Relaxed point defects in Cd2TiO4 (Fd-3m)

Each is one defect in a periodic cell, named by the atoms that it adds and removes. Nearby atoms may have rearranged, and its site needn't be the most stable one. Unless it was free, the lattice is the bulk crystal's, which may come from another functional.

Ti in place of one Cd atom (Cd51O104Ti27, charge +2), relaxed in r2SCAN:
182
Lattice="13.4865 0 -4.4955 4.4955 -13.4865 0 0 4.4955 -13.4865" pbc="T T T"
Ti 14.698 -7.89 -16.883
O 13.615 -8.931 -15.845
O 15.695 -6.812 -15.808
O 11.19 -2.305 -15.799
O 13.544 0.136 -15.848
O 11.311 -6.699 -15.683
O 13.438 -4.56 -15.687
Cd 15.728 -4.477 -15.726
Cd 13.485 -2.228 -15.742
O 8.922 -0.058 -15.678
Cd 11.221 -0.008 -15.733
Cd 8.974 2.239 -15.729
O 11.306 2.32 -15.7
Ti 12.387 3.397 -14.701
Ti 12.375 -5.626 -14.619
Ti 7.854 -1.117 -14.607
O 15.846 -9.048 -13.624
O 13.439 -6.695 -13.556
O 11.306 -4.564 -13.556
O 13.426 2.36 -13.618
O 6.495 -9.041 -13.542
Cd 13.508 -8.991 -13.512
O 4.436 -6.98 -13.541
Cd 6.766 -6.709 -13.461
Cd 15.73 -6.725 -13.478
Cd 8.997 -4.486 -13.487
O 8.926 -2.18 -13.548
Cd 11.24 -2.249 -13.488
Cd 4.472 0.025 -13.488
O 6.784 -0.044 -13.55
Cd 13.487 0.025 -13.51
Cd 6.723 2.257 -13.486
O 4.358 2.362 -13.544
O 11.192 -8.931 -13.444
O 9.038 -6.819 -13.439
O 6.66 -4.438 -13.432
O 15.677 -4.426 -13.43
O 4.537 -2.29 -13.427
O 13.548 -2.288 -13.441
O 2.136 0.131 -13.427
O 11.191 0.069 -13.44
O 9.055 2.201 -13.439
Ti 10.124 -7.87 -12.376
Ti 5.606 -3.358 -12.366
Ti 14.606 -3.358 -12.369
Ti 10.124 1.135 -12.377
Ti 1.101 1.214 -12.388
O 4.442 -9.044 -11.485
Cd 15.741 -8.989 -11.259
O 9.042 -8.934 -11.322
O 11.179 -6.807 -11.308
O 4.542 -4.442 -11.316
O 13.547 -4.429 -11.306
O 6.675 -2.304 -11.303
O 9.062 0.072 -11.307
O 2.176 2.214 -11.31
O 11.198 2.199 -11.314
O 13.44 -9.055 -11.199
Cd 6.771 -8.963 -11.211
Cd 4.517 -6.716 -11.211
O 6.8 -6.681 -11.179
Cd 13.486 -6.745 -11.238
O 15.795 -6.693 -11.18
O 8.932 -4.553 -11.182
Cd 11.242 -4.492 -11.244
O 2.296 -2.171 -11.197
Cd 8.988 -2.241 -11.243
O 11.302 -2.177 -11.178
O 4.428 -0.045 -11.192
Cd 6.746 0.003 -11.24
O 13.426 -0.043 -11.194
Cd 4.504 2.247 -11.222
O 6.8 2.313 -11.189
Ti 12.368 -10.111 -10.127
Ti 7.873 -5.612 -10.109
Ti 3.361 -1.108 -10.124
Ti 12.366 -1.109 -10.124
O 13.428 -11.182 -9.059
O 11.304 -9.052 -9.057
O 4.425 -2.178 -9.063
O 2.294 -0.046 -9.055
Cd 15.723 -11.233 -9.008
Cd 8.999 -8.99 -8.984
O 8.931 -6.686 -9.05
Cd 11.243 -6.746 -8.993
O 6.799 -4.554 -9.05
Cd 4.495 -4.488 -8.984
Cd 13.485 -4.503 -9
Cd 6.736 -2.244 -8.989
O 13.43 -2.165 -9.045
Cd 8.982 0 -8.998
O 11.314 -0.047 -9.04
Cd 2.257 2.244 -8.975
O 6.666 -8.941 -8.94
O 15.685 -8.942 -8.927
O 4.548 -6.825 -8.94
O 13.554 -6.811 -8.922
O 11.181 -4.435 -8.932
O 9.048 -2.304 -8.932
O 6.677 0.063 -8.924
O 4.552 2.193 -8.924
Ti 5.613 -7.88 -7.858
Ti 14.617 -7.879 -7.86
Ti 10.107 -3.378 -7.874
Ti 5.612 1.122 -7.855
O 11.179 -11.302 -6.794
Cd 13.476 -11.235 -6.761
O 4.553 -8.946 -6.788
O 13.552 -8.942 -6.792
O 6.677 -6.812 -6.804
O 15.682 -6.817 -6.786
O 9.048 -4.436 -6.801
O 2.184 -2.297 -6.803
O 11.176 -2.306 -6.803
Cd 13.457 -2.273 -6.775
Cd 11.207 -0.022 -6.767
O 4.539 0.065 -6.785
O 6.783 -11.188 -6.668
O 15.803 -11.198 -6.673
O 8.92 -9.061 -6.674
Cd 11.235 -8.991 -6.742
Cd 8.992 -6.749 -6.74
O 11.306 -6.683 -6.677
O 4.432 -4.562 -6.679
Cd 6.738 -4.497 -6.737
O 13.437 -4.546 -6.666
Cd 4.493 -2.246 -6.746
O 6.799 -2.183 -6.675
O 8.936 -0.054 -6.66
Cd 2.239 -0.001 -6.724
Cd -0.001 2.249 -6.744
O 13.536 0.057 -6.497
Ti 16.879 -10.202 -5.594
Ti 7.857 -10.124 -5.605
Ti 3.373 -5.632 -5.614
Ti 12.375 -5.63 -5.615
Ti 7.854 -1.12 -5.607
O 15.843 -9.119 -4.554
O 13.443 -6.698 -4.555
O 2.302 -4.563 -4.554
O 11.32 -4.548 -4.551
O 8.927 -11.19 -4.542
Cd 11.258 -11.246 -4.496
O 6.79 -9.057 -4.543
Cd 4.493 -9.013 -4.472
Cd 13.509 -9.014 -4.495
O 4.432 -6.7 -4.542
Cd 6.741 -6.74 -4.495
Cd 8.983 -4.503 -4.496
Cd 2.248 -2.263 -4.505
Cd 11.21 -2.276 -4.521
O 8.938 -2.171 -4.544
O 6.786 -0.059 -4.539
Cd 4.471 0.003 -4.473
O 4.552 -11.348 -4.365
O 13.62 -11.349 -4.442
O 11.196 -8.944 -4.432
O 9.055 -6.808 -4.434
O 6.673 -4.424 -4.425
O 4.539 -2.294 -4.428
O 13.54 -2 -4.443
O 2.133 0.06 -4.358
O 11.475 0.055 -4.438
Ti 10.127 -7.871 -3.376
Ti 5.602 -3.362 -3.362
Ti 5.59 -12.383 -3.282
O 6.673 -11.309 -2.282
Cd 9.005 -11.226 -2.253
Cd 6.758 -8.98 -2.25
O 9.057 -8.929 -2.304
Cd 2.251 -4.511 -2.258
O 4.54 -4.431 -2.295
O 6.667 -2.29 -2.299
Cd 4.495 -6.762 -2.24
O 6.791 -6.682 -2.183
O 2.279 -2.177 -2.175
Cd 6.744 0.001 -2.248
O 4.438 -9.125 -2.135
O 4.365 -0.059 -2.137
Ti 3.282 -1.097 -1.102
Cd 2.247 -6.744 0
Ti 0.001 -0.001 -0.001

One Cd vacancy (Cd51O104Ti26, charge -2), relaxed in r2SCAN:
181
Lattice="13.4865 0 -4.4955 4.4955 -13.4865 0 0 4.4955 -13.4865" pbc="T T T"
Ti 14.547 -7.837 -16.835
O 15.644 -6.78 -15.768
O 11.173 -2.309 -15.787
O 13.503 -8.929 -15.748
O 11.286 -6.67 -15.665
O 13.411 -4.551 -15.662
Cd 15.74 -4.505 -15.74
Cd 13.487 -2.263 -15.725
O 8.933 -0.07 -15.671
Cd 11.249 0.002 -15.739
O 13.547 0.011 -15.744
Cd 8.999 2.252 -15.742
O 11.273 2.282 -15.641
Ti 12.346 -5.61 -14.597
Ti 7.876 -1.136 -14.611
Ti 12.333 3.349 -14.546
O 6.953 -9.095 -13.586
Cd 6.615 -6.875 -13.555
O 4.396 -6.535 -13.589
O 15.742 -9.051 -13.495
Cd 13.456 -8.988 -13.463
Cd 15.737 -6.753 -13.487
O 13.41 -6.67 -13.531
O 11.276 -4.552 -13.531
Cd 8.956 -4.53 -13.48
Cd 11.229 -2.253 -13.473
O 8.928 -2.207 -13.539
O 6.819 -0.075 -13.538
Cd 4.52 -0.031 -13.484
Cd 13.483 -0.024 -13.458
Cd 6.758 2.237 -13.487
O 4.487 2.255 -13.548
O 13.426 2.262 -13.502
O 11.152 -8.937 -13.416
O 9.012 -6.813 -13.427
O 6.677 -4.475 -13.43
O 15.67 -4.438 -13.418
O 4.565 -2.336 -13.432
O 13.537 -2.323 -13.413
O 2.235 0.015 -13.425
O 11.166 0.045 -13.412
O 9.045 2.176 -13.413
Ti 10.074 -7.871 -12.363
Ti 5.62 -3.412 -12.366
Ti 14.61 -3.38 -12.352
Ti 1.147 1.061 -12.334
Ti 10.105 1.11 -12.348
Cd 6.615 -9.058 -11.365
Cd 4.43 -6.869 -11.365
O 9.014 -8.936 -11.304
O 11.153 -6.805 -11.3
O 4.554 -4.471 -11.306
O 13.538 -4.432 -11.281
O 6.684 -2.333 -11.301
O 9.047 0.045 -11.279
O 2.215 2.156 -11.275
O 11.165 2.178 -11.289
O 13.412 -9.043 -11.163
Cd 15.724 -8.991 -11.223
O 6.777 -6.71 -11.203
Cd 13.471 -6.734 -11.234
O 15.785 -6.677 -11.177
O 8.92 -4.569 -11.18
Cd 11.226 -4.496 -11.223
Cd 8.99 -2.264 -11.228
O 2.316 -2.2 -11.165
O 11.298 -2.188 -11.155
O 4.451 -0.077 -11.166
O 13.432 -0.071 -11.154
Cd 6.749 -0.015 -11.23
Cd 4.495 2.25 -11.25
O 6.804 2.299 -11.173
O 4.393 -9.092 -11.03
Ti 12.351 -10.116 -10.106
Ti 7.837 -5.65 -10.144
Ti 3.385 -1.14 -10.106
Ti 12.366 -1.125 -10.077
O 11.279 -9.043 -9.055
O 8.919 -6.685 -9.061
O 6.801 -4.566 -9.063
O 13.417 -11.175 -9.049
Cd 15.738 -11.246 -8.984
Cd 8.958 -8.985 -9.024
O 6.675 -8.932 -8.967
O 4.551 -6.81 -8.967
Cd 11.223 -6.732 -8.992
Cd 4.502 -4.529 -9.023
Cd 13.481 -4.463 -8.96
Cd 6.759 -2.26 -8.991
O 4.452 -2.209 -9.047
O 13.431 -2.182 -9.016
O 2.32 -0.075 -9.047
O 11.307 -0.06 -9.016
Cd 9.024 -0.007 -8.959
Cd 2.244 2.254 -8.999
O 15.663 -8.917 -8.936
O 13.53 -6.783 -8.936
O 11.181 -4.426 -8.92
O 9.063 -2.307 -8.922
O 6.703 0.052 -8.928
O 4.564 2.183 -8.933
Ti 5.616 -7.867 -7.906
Ti 14.597 -7.851 -7.877
Ti 5.631 1.124 -7.876
Ti 10.145 -3.342 -7.839
O 13.59 0.1 -6.952
O 11.178 -11.291 -6.81
Cd 11.233 -8.976 -6.753
O 4.55 -8.921 -6.829
O 13.531 -8.915 -6.816
O 6.684 -6.804 -6.828
O 15.666 -6.792 -6.818
Cd 8.992 -6.728 -6.755
Cd 6.756 -4.496 -6.759
O 9.062 -4.423 -6.803
O 2.198 -2.314 -6.806
O 11.205 -2.283 -6.78
Cd 2.258 -0.001 -6.759
O 4.57 0.051 -6.819
O 6.817 -11.17 -6.694
Cd 13.487 -11.242 -6.733
O 15.767 -11.148 -6.708
O 8.935 -9.036 -6.704
O 11.298 -6.659 -6.682
O 4.445 -4.56 -6.702
O 13.428 -4.521 -6.677
Cd 4.511 -2.257 -6.749
O 6.829 -2.187 -6.683
O 8.968 -0.056 -6.679
Cd 0 2.247 -6.743
Cd 13.552 -2.123 -6.617
Cd 11.367 0.066 -6.618
Ti 7.877 -10.102 -5.635
Ti 16.835 -10.053 -5.649
Ti 3.372 -5.611 -5.631
Ti 12.362 -5.58 -5.617
Ti 7.908 -1.121 -5.62
O 8.937 -11.168 -4.57
O 6.816 -9.037 -4.571
O 15.747 -9.007 -4.557
O 4.445 -6.668 -4.57
O 13.417 -6.656 -4.55
O 2.312 -4.554 -4.565
O 11.305 -4.517 -4.552
O 8.97 -2.179 -4.555
O 6.831 -0.055 -4.566
O 4.555 -11.254 -4.48
Cd 11.224 -11.229 -4.495
Cd 4.499 -8.968 -4.525
Cd 13.462 -8.961 -4.499
Cd 6.753 -6.739 -4.51
Cd 9.026 -4.462 -4.503
O 6.706 -4.44 -4.452
O 4.572 -2.322 -4.451
Cd 2.246 -2.238 -4.495
Cd 4.526 -0.004 -4.52
O 2.24 0.059 -4.487
O 13.495 -11.247 -4.435
O 11.163 -8.917 -4.445
O 9.054 -6.785 -4.444
O 13.586 -2.457 -4.394
Cd 11.367 -2.117 -4.427
O 11.029 0.103 -4.397
Ti 5.649 -12.341 -3.437
Ti 10.106 -7.856 -3.372
Ti 5.637 -3.382 -3.386
O 6.709 -11.274 -2.341
O 9.049 -8.922 -2.312
Cd 4.495 -6.729 -2.258
O 4.571 -4.441 -2.321
O 6.696 -2.322 -2.318
Cd 8.983 -11.245 -2.241
O 4.435 -9.003 -2.238
Cd 6.733 -8.994 -2.244
O 6.808 -6.683 -2.195
Cd 2.242 -4.487 -2.243
O 2.338 -2.213 -2.215
O 4.48 -0.063 -2.234
Cd 6.743 0 -2.248
Ti 3.435 -1.155 -1.147
Cd 2.248 -6.744 0

Cd in place of one Ti atom (Cd53O104Ti25, charge -2), relaxed in r2SCAN:
182
Lattice="13.4865 0 -4.4955 4.4955 -13.4865 0 0 4.4955 -13.4865" pbc="T T T"
Ti 14.616 -7.865 -16.865
O 13.552 -8.926 -15.798
O 15.675 -6.801 -15.797
O 11.186 -2.312 -15.793
O 13.541 0.065 -15.791
Cd 11.241 -8.984 -15.727
O 11.312 -6.683 -15.687
O 13.461 -4.555 -15.701
Cd 15.747 -4.487 -15.746
Cd 13.487 -2.251 -15.722
O 8.924 -0.042 -15.705
Cd 11.228 -0.014 -15.73
Cd 8.979 2.253 -15.735
O 11.27 2.281 -15.672
Ti 12.399 -5.625 -14.635
Ti 7.856 -1.104 -14.639
Ti 12.335 3.346 -14.605
O 6.791 -9.112 -13.607
O 4.376 -6.696 -13.609
O 13.452 -6.691 -13.553
O 11.367 -4.546 -13.606
O 8.942 -2.131 -13.61
O 6.796 -0.045 -13.557
O 4.442 2.288 -13.552
O 15.775 -9.058 -13.541
Cd 4.506 -8.982 -13.477
Cd 13.486 -8.994 -13.487
Cd 6.734 -6.752 -13.516
O 9.073 -6.826 -13.453
Cd 15.742 -6.75 -13.481
Cd 9.003 -4.49 -13.519
O 6.663 -4.413 -13.452
Cd 11.228 -2.265 -13.471
Cd 2.256 -2.247 -13.478
Cd 4.496 -0.001 -13.488
Cd 13.475 -0.001 -13.479
Cd 6.743 2.247 -13.49
O 13.415 2.294 -13.538
O 11.194 -8.946 -13.437
O 15.67 -4.434 -13.429
O 4.545 -2.294 -13.441
O 13.548 -2.302 -13.425
O 11.179 0.049 -13.431
O 2.185 0.065 -13.419
O 9.054 2.177 -13.427
Ti 10.123 -7.873 -12.369
Ti 5.614 -3.365 -12.369
Ti 14.611 -3.367 -12.363
Ti 1.119 1.129 -12.358
Ti 10.115 1.11 -12.366
O 6.612 -6.872 -11.368
O 9.124 -4.371 -11.37
O 9.073 -8.955 -11.32
O 11.208 -6.825 -11.322
O 4.531 -4.413 -11.321
O 13.554 -4.433 -11.296
O 6.663 -2.282 -11.32
O 9.048 0.055 -11.298
O 2.187 2.188 -11.295
O 11.181 2.176 -11.308
O 4.375 -9.113 -11.192
O 13.443 -9.062 -11.186
Cd 6.735 -9.02 -11.248
Cd 15.734 -8.995 -11.239
Cd 4.464 -6.754 -11.247
Cd 13.48 -6.75 -11.247
O 15.77 -6.693 -11.172
Cd 11.272 -4.487 -11.245
O 2.295 -2.176 -11.177
Cd 9 -2.224 -11.248
O 11.36 -2.128 -11.186
O 4.431 -0.038 -11.184
Cd 6.736 -0.007 -11.245
O 13.455 -0.036 -11.174
Cd 4.5 2.255 -11.245
O 6.807 2.285 -11.188
Ti 12.385 -10.144 -10.127
Cd 7.866 -5.62 -10.115
Ti 3.348 -1.09 -10.118
Ti 12.392 -1.101 -10.103
O 13.448 -11.21 -9.058
Cd 15.741 -11.241 -9.003
O 11.358 -9.115 -9.041
Cd 8.998 -9.023 -8.981
Cd 11.266 -6.753 -8.984
Cd 4.463 -4.486 -8.984
Cd 13.474 -4.489 -8.979
Cd 6.738 -2.216 -8.982
O 13.447 -2.182 -9.042
O 4.378 -2.121 -9.038
O 2.282 -0.027 -9.049
Cd 9.003 -0.014 -8.984
O 11.31 -0.045 -9.043
Cd 2.236 2.26 -8.981
O 6.661 -8.956 -8.908
O 15.665 -8.933 -8.928
O 9.119 -6.875 -8.86
O 4.529 -6.825 -8.908
O 13.543 -6.804 -8.933
O 6.611 -4.365 -8.863
O 11.204 -4.415 -8.908
O 9.073 -2.284 -8.909
O 6.686 0.067 -8.927
O 4.552 2.183 -8.929
Ti 5.613 -7.872 -7.86
Ti 14.599 -7.871 -7.866
Ti 10.124 -3.364 -7.859
Ti 5.618 1.125 -7.861
O 11.176 -11.297 -6.798
Cd 13.474 -11.236 -6.755
Cd 11.223 -8.977 -6.754
O 4.54 -8.941 -6.788
O 13.536 -8.936 -6.804
O 6.663 -6.826 -6.775
O 15.665 -6.812 -6.802
O 9.072 -4.413 -6.779
O 2.19 -2.303 -6.807
Cd 4.51 -2.259 -6.758
O 11.194 -2.295 -6.789
O 4.557 0.061 -6.796
O 13.547 0.058 -6.802
Cd 4.503 -11.232 -6.741
O 6.803 -11.19 -6.67
O 15.768 -11.178 -6.711
Cd 9 -6.749 -6.712
Cd 6.734 -4.488 -6.716
O 13.443 -4.548 -6.672
Cd 13.493 -2.245 -6.74
Cd 2.261 0 -6.745
O 8.94 -0.043 -6.678
Cd 11.242 0.006 -6.741
O 8.943 -9.109 -6.616
O 11.359 -6.692 -6.622
O 4.372 -4.546 -6.622
O 6.793 -2.127 -6.622
Ti 7.863 -10.139 -5.584
Ti 16.834 -10.109 -5.648
Ti 3.342 -5.632 -5.596
Ti 12.387 -5.609 -5.591
Ti 7.878 -1.097 -5.595
O 15.781 -9.044 -4.568
O 8.934 -11.205 -4.523
Cd 11.237 -11.227 -4.496
O 6.797 -9.058 -4.531
Cd 4.493 -8.992 -4.496
Cd 13.486 -8.984 -4.508
Cd 6.737 -6.752 -4.501
O 4.425 -6.691 -4.539
O 13.453 -6.68 -4.528
O 2.277 -4.562 -4.534
Cd 8.998 -4.485 -4.509
O 11.305 -4.548 -4.536
Cd 2.252 -2.259 -4.507
O 8.94 -2.178 -4.54
Cd 11.243 -2.245 -4.488
Cd 4.503 -0.013 -4.496
O 6.807 -0.033 -4.531
O 4.561 -11.304 -4.43
O 13.551 -11.298 -4.441
O 11.185 -8.93 -4.434
O 9.054 -6.802 -4.429
O 6.684 -4.439 -4.438
O 4.55 -2.309 -4.444
O 13.545 -2.308 -4.435
O 2.191 0.055 -4.43
O 11.181 0.059 -4.438
Ti 5.624 -12.368 -3.366
Ti 10.12 -7.868 -3.37
Ti 5.616 -3.372 -3.383
O 6.689 -11.301 -2.308
O 9.053 -8.935 -2.312
O 4.554 -4.433 -2.316
O 6.676 -2.308 -2.318
Cd 9.002 -11.252 -2.236
O 4.431 -9.047 -2.208
Cd 6.738 -8.987 -2.24
Cd 4.492 -6.745 -2.247
O 6.793 -6.68 -2.21
Cd 2.247 -4.507 -2.239
O 2.309 -2.215 -2.213
O 4.445 -0.073 -2.202
Ti 3.378 -1.153 -1.148
